Relaxed surfaces of Cu2SiZnSTe3 (P1)

Miller indices refer to the conventional cell with roughly a = 5.8 Å, b = 5.8 Å, c = 7.1 Å, alpha = 65.7°, beta = 65.7°, gamma = 90.0°. A slab's termination, or an adsorbate's site, needn't be the most stable one. Unless it was free, the lattice is the bulk crystal's, which may come from another functional.

A (101) slab (6 Cu, 3 S, 3 Si, 9 Te and 3 Zn atoms), relaxed in r2SCAN with the first 10 atoms held:
24
Lattice="5.8092 0 0 -2.809 6.3959 0 0 0 29.0455" pbc="T T F"
Te 1.435 5.78 11.504
Cu 3.084 3.878 12.336
Te 1.491 1.919 12.861
Cu -0.081 6.185 13.551
S -1.339 4.379 14.129
Si -0.094 2.658 14.696
Te 4.299 0.668 15.387
Zn 3.085 5.07 15.925
Te 1.39 3.195 16.71
Cu 3.039 1.293 17.542
Te 1.145 4.549 7.313
Cu 3.002 5.947 8.024
Cu 2.401 2.753 8.609
S 1.591 0.653 8.968
Si 0.011 5.263 9.464
Te 4.328 3.297 10.137
Zn 0.097 1.29 10.765
Te -1.366 5.718 18.063
Cu -0.011 3.686 18.875
S 4.499 1.826 19.201
Si 5.669 0.078 19.934
Zn 2.69 2.299 20.528
Te 1.461 4.54 20.78
Te 1.231 0.696 21.887

A (101) slab (12 Cu, 6 S, 6 Si, 18 Te and 6 Zn atoms), relaxed in r2SCAN with the first 22 atoms held:
48
Lattice="6.9856 0 0 -2.3136 10.6377 0 0 0 29.8776" pbc="T T F"
Te 0.066 1.68 11.504
Te 2.402 6.999 11.504
Cu 4.647 0.936 12.336
Cu -0.003 6.254 12.336
Te 3.494 3.182 12.861
Te -1.156 8.5 12.861
Cu 1.046 2.906 13.551
Cu 3.382 8.225 13.551
S -0.101 4.784 14.129
S 2.235 10.103 14.129
Si 4.807 4.336 14.696
Si 0.158 9.655 14.696
Te 1.218 1.114 15.387
Te 3.554 6.433 15.387
Zn 5.737 0.455 15.925
Zn 1.087 5.774 15.925
Te 4.702 2.761 16.71
Te 0.052 8.08 16.71
Cu 2.297 2.016 17.542
Cu 4.633 7.335 17.542
Te 1.144 4.262 18.067
Te 3.48 9.581 18.067
Te 5.997 2.442 7.417
Te 1.392 7.694 7.376
Cu 6.529 0.164 8.063
Cu 3.819 2.081 8.714
Cu -0.749 7.404 8.651
S 2.275 3.69 8.938
S 4.595 8.911 9.013
Si 2.437 8.493 9.408
Si 0.235 3.251 9.469
Te 3.609 0.029 10.176
Te -1.041 5.367 10.154
Zn 3.448 4.722 10.659
Zn -1.176 10.056 10.697
Cu 5.717 3.836 18.837
Cu 0.998 9.093 18.871
S 2.219 0.467 19.217
S 4.509 5.766 19.212
Si 0.133 0.183 19.891
Si 2.464 5.335 19.938
Zn -1.387 7.37 20.359
Zn 3.385 1.949 20.493
Cu 2.74 9.235 20.564
Te 5.921 2.202 20.814
Te 1.143 7.317 20.918
Te 2.508 3.874 21.926
Te 4.851 9.293 21.918

A (011) slab (12 Cu, 6 S, 6 Si, 18 Te and 6 Zn atoms), relaxed in r2SCAN with the first 22 atoms held:
48
Lattice="6.9856 0 0 2.2866 10.6336 0 0 0 29.8834" pbc="T T F"
Te 6.906 1.607 11.439
Te 4.557 6.924 11.439
Cu 2.325 0.944 12.338
Cu 6.961 6.261 12.338
Te 3.404 3.237 12.783
Te 8.04 8.554 12.783
Zn 5.871 2.845 13.537
Zn 3.522 8.161 13.537
S 7.06 4.804 14.142
S 4.711 10.121 14.142
Si 2.151 4.34 14.696
Si 6.787 9.656 14.696
Te 5.814 1.054 15.453
Te 3.465 6.371 15.453
Cu 1.277 0.435 15.864
Cu 5.913 5.752 15.864
Te 2.257 2.688 16.647
Te 6.893 8.005 16.647
Cu 4.661 2.025 17.546
Cu 2.312 7.342 17.546
Te 5.74 4.318 17.991
Te 3.391 9.635 17.991
Te 5.544 7.721 7.325
Te 0.952 2.376 7.444
Cu 0.176 0.233 8.314
Zn 7.625 7.231 8.676
Zn 3.172 2.062 8.822
S 4.713 3.761 8.882
S 2.351 8.838 8.986
Si 4.482 8.483 9.436
Si 6.709 3.252 9.506
Te 8.095 5.27 10.242
Te 5.741 10.576 10.245
Cu 3.583 4.655 10.646
Cu 8.223 10.005 10.631
Zn 5.82 9.156 18.835
Zn 1.178 3.842 18.867
S 4.732 0.517 19.226
S 2.424 5.839 19.24
Si 6.8 0.175 19.904
Si 4.451 5.292 19.965
Cu 3.615 1.933 20.482
Cu 1.627 7.319 20.661
Te 5.926 7.27 20.692
Te 1.126 2.134 20.817
Cu 3.911 8.325 21.544
Te 4.375 3.866 21.921
Te 8.802 9.424 22.017

A (010) slab (6 Cu, 3 S, 3 Si, 9 Te and 3 Zn atoms), relaxed in r2SCAN with the first 10 atoms held:
24
Lattice="5.8128 0 0 2.8681 6.4562 0 0 0 29.0198" pbc="T T F"
Te 4.298 5.675 11.582
Cu 2.944 3.596 12.284
S 4.317 1.846 12.948
Cu 2.987 0.063 13.428
Te 7.096 4.368 14.091
Si 5.581 2.41 14.657
Te 1.321 0.499 15.349
Zn 2.639 4.999 16.229
Te 4.254 2.995 16.736
Cu 2.9 0.916 17.438
S 4.71 4.371 7.682
Cu 3.04 5.638 8.092
Cu 3.229 3.038 8.649
Te 4.171 0.62 8.836
Si 5.619 5.065 9.509
Te 7.161 3.16 10.253
Zn 5.564 1.181 11.059
S 7.148 5.62 18.076
Cu 5.783 3.882 18.615
Te 1.177 1.661 19.165
Si 8.408 6.107 19.847
Te 4.234 4.351 20.586
Zn 3.113 2.046 20.769
Te 4.359 0.19 21.944

A (100) slab (6 Cu, 3 S, 3 Si, 9 Te and 3 Zn atoms), relaxed in r2SCAN with the first 10 atoms held:
24
Lattice="5.8092 0 0 -2.8537 6.4513 0 0 0 29.0888" pbc="T T F"
Cu 0.084 2.851 11.636
S 1.47 4.594 12.291
Zn 2.939 -0.001 12.795
Te 4.3 2.118 13.527
Si 2.715 4.035 14.015
Te -1.61 5.977 14.771
Cu -0.272 1.416 15.654
Te 1.299 3.417 16.029
Cu 0.039 5.525 16.798
S 4.279 0.816 17.452
S 1.589 2.009 7.293
Te 1.501 6.01 8.142
Zn 0.439 3.69 8.256
Si 2.76 1.354 8.884
Te 4.189 3.326 9.739
Cu 2.604 5.26 10.345
Te 1.331 0.707 10.905
Zn 2.917 2.675 17.908
Te -1.575 4.86 18.659
Si 5.481 0.319 19.215
Te 1.152 2.277 19.889
Cu 0.158 4.593 20.397
Cu 2.556 0.585 20.926
Te 1.822 6.055 21.551
